Relaxed surfaces of TaCrN (P4/nmm)

Miller indices refer to the conventional cell with roughly a = 3.0 Å, c = 7.3 Å. A slab's termination, or an adsorbate's site, needn't be the most stable one. Unless it was free, the lattice is the bulk crystal's, which may come from another functional.

A (001) slab (4 Cr, 4 N and 4 Ta atoms), relaxed in PBEsol:
12
Lattice="2.991 0 0 0 2.991 0 0 0 27.5059" pbc="T T F"
N 0.748 0.748 7.44
Ta 2.243 2.243 7.808
Cr 0.748 0.748 9.503
Cr 2.243 2.243 10.734
Ta 0.748 0.748 12.46
N 2.243 2.243 12.767
N 0.748 0.748 14.739
Ta 2.243 2.243 15.046
Cr 0.748 0.748 16.772
Cr 2.243 2.243 18.003
Ta 0.748 0.748 19.698
N 2.243 2.243 20.066
